Relaxed surfaces of Te5Ge4 (P-3m1)

Miller indices refer to the conventional cell with roughly a = 4.0 Å, c = 18.6 Å. A slab's termination, or an adsorbate's site, needn't be the most stable one. Unless it was free, the lattice is the bulk crystal's, which may come from another functional.

A (0001) slab (4 Ge and 5 Te atoms), relaxed in r2SCAN with the first 3 atoms held:
9
Lattice="4.0025 0 0 -2.0013 3.4663 0 0 0 29.582" pbc="T T F"
Te 0 0 12.005
Te 0 2.311 15.57
Ge 2.001 1.155 17.137
Te 0 0 7.14
Ge 0 2.311 8.623
Ge 2.001 1.155 10.522
Te 0 0 18.999
Ge 0 2.311 20.866
Te 2.001 1.155 22.424
